Relaxed surfaces of InNiAsO6 (P312)

Miller indices refer to the conventional cell with roughly a = 4.8 Å, c = 4.5 Å. A slab's termination, or an adsorbate's site, needn't be the most stable one. Unless it was free, the lattice is the bulk crystal's, which may come from another functional.

A (10-12) slab (6 As, 6 In, 6 Ni and 36 O atoms), relaxed in r2SCAN+rVV10 with the first 20 atoms held:
54
Lattice="4.7982 0 0 0 9.4906 0 0 0 26.1537" pbc="T T F"
O 3.265 6.108 10.957
O 3.933 1.487 11.183
In 2.399 8.065 11.334
O 0.894 5.138 11.492
O 1.505 0.517 11.718
Ni 2.399 2.107 12.002
O 3.039 3.825 12.216
O 4.159 8.695 12.442
As 0 0.894 12.671
O 0.865 2.469 12.964
O 1.534 7.339 13.19
In 0 4.426 13.34
O 3.293 1.499 13.499
O 3.904 6.369 13.725
Ni 0 7.959 14.009
O 0.639 0.187 14.222
O 1.76 5.057 14.449
As 2.399 6.746 14.678
O 3.265 8.321 14.97
O 3.933 3.7 15.197
O 2.292 1.773 7.005
O 3.864 9.169 7.1
O 1.433 8.238 7.323
Ni 2.395 0.226 7.988
O 4.333 6.638 8.023
O 2.898 1.966 8.233
In 2.324 6.647 8.262
As 4.767 8.421 8.406
O 0.797 0.466 8.944
O 1.484 5 9.105
O 3.212 8.626 9.363
In 4.787 2.316 9.453
O 3.845 4.195 9.626
Ni 4.782 5.762 9.902
O 0.833 7.49 9.864
O 1.767 2.85 10.429
As 2.37 4.529 10.719
In 2.354 0.84 15.34
O 0.909 7.369 15.492
O 1.476 2.726 15.806
Ni 2.411 4.302 16.057
O 3.016 6.051 16.27
O 4.107 1.365 16.386
As 4.745 3.046 16.797
O 0.899 4.62 17.107
O 1.476 0.029 17.171
In 0.129 6.511 17.255
O 3.289 3.744 17.523
O 3.923 8.301 17.676
Ni 4.616 0.565 18.02
O 0.407 2.221 18.316
As 2.4 8.717 18.379
O 1.531 7.355 18.792
O 3.132 0.473 19.278

A (11-20) slab (5 As, 5 In, 5 Ni and 30 O atoms), relaxed in r2SCAN+rVV10:
45
Lattice="4.5831 0 0 0 8.3106 0 0 0 25.7247" pbc="T T F"
O 1.226 1.58 7.161
O 1.148 6.761 7.217
O 1.227 4.14 7.351
In 0.119 0.005 8.127
As 2.017 2.76 8.116
Ni 2.103 5.539 8.069
O 3.226 4.087 8.598
O 3.234 1.516 8.844
O 3.228 6.813 8.908
O 1.235 5.68 9.629
O 1.197 2.637 9.671
O 1.252 8.304 9.916
In 4.475 4.156 10.413
Ni 2.293 1.382 10.483
As 2.313 6.939 10.454
O 3.332 8.305 11.09
O 3.312 5.699 11.326
O 3.314 2.636 11.362
O 1.292 1.525 12.019
O 1.29 6.798 11.966
O 1.274 4.145 12.201
As 2.292 2.793 12.862
Ni 2.292 5.54 12.862
In 0 8.308 12.862
O 3.309 4.145 13.523
O 3.291 1.525 13.706
O 3.293 6.798 13.759
O 1.269 2.636 14.363
O 1.272 5.699 14.398
O 1.251 8.305 14.635
Ni 2.29 1.382 15.242
In 0.108 4.156 15.312
As 2.27 6.939 15.27
O 3.331 8.304 15.809
O 3.386 2.637 16.054
O 3.348 5.68 16.096
O 1.355 6.813 16.817
O 1.35 1.516 16.881
O 1.357 4.087 17.127
In 4.464 0.005 17.597
As 2.566 2.76 17.609
Ni 2.48 5.539 17.656
O 3.356 4.14 18.374
O 3.435 6.761 18.507
O 3.357 1.58 18.564

A (11-20) slab (8 As, 8 In, 8 Ni and 48 O atoms), relaxed in r2SCAN+rVV10 with the first 24 atoms held:
72
Lattice="4.5831 0 0 0 8.3106 0 0 0 32.9219" pbc="T T F"
O 3.308 4.139 13.502
O 3.308 1.532 13.728
O 3.308 6.795 13.757
O 1.275 2.64 14.367
O 1.275 5.688 14.396
O 1.275 8.294 14.622
Ni 2.292 1.385 15.261
In 0 4.155 15.261
As 2.292 6.926 15.261
O 3.308 8.294 15.901
O 3.308 5.688 16.127
O 3.308 2.64 16.156
O 1.275 1.532 16.795
O 1.275 6.795 16.766
O 1.275 4.139 17.021
In 0 0 17.66
As 2.292 2.77 17.66
Ni 2.292 5.54 17.66
O 3.308 4.139 18.3
O 3.308 1.532 18.526
O 3.308 6.795 18.555
O 1.275 2.64 19.165
O 1.275 5.688 19.194
O 1.275 8.294 19.42
O 1.225 1.573 7.162
O 1.147 6.754 7.215
O 1.223 4.133 7.353
As 2.016 2.754 8.117
Ni 2.101 5.532 8.067
In 0.118 8.309 8.127
O 3.224 4.08 8.597
O 3.234 1.51 8.845
O 3.227 6.808 8.904
O 1.233 5.675 9.627
O 1.197 2.63 9.673
O 1.254 8.298 9.914
In 4.473 4.149 10.412
Ni 2.296 1.374 10.483
As 2.313 6.933 10.452
O 3.335 8.298 11.09
O 3.309 5.691 11.321
O 3.315 2.626 11.365
O 1.299 1.511 12.022
O 1.288 6.792 11.963
O 1.273 4.136 12.202
As 2.289 2.778 12.865
Ni 2.287 5.537 12.858
In 0.001 8.307 12.869
Ni 2.297 1.382 20.064
In 4.582 4.151 20.053
As 2.294 6.933 20.057
O 3.31 8.292 20.72
O 3.284 5.667 20.9
O 3.295 2.637 20.959
O 1.274 1.536 21.601
O 1.268 6.782 21.557
O 1.248 4.142 21.832
Ni 2.287 5.529 22.439
As 2.27 2.778 22.47
In 0.11 8.304 22.51
O 3.329 4.143 23.008
O 3.386 6.785 23.248
O 3.35 1.519 23.295
O 1.356 2.652 24.018
O 1.349 5.666 24.077
O 1.359 8.235 24.325
In 4.465 4.153 24.795
As 2.567 6.909 24.805
Ni 2.482 1.377 24.855
O 3.36 8.288 25.569
O 3.436 2.599 25.707
O 3.358 5.728 25.76
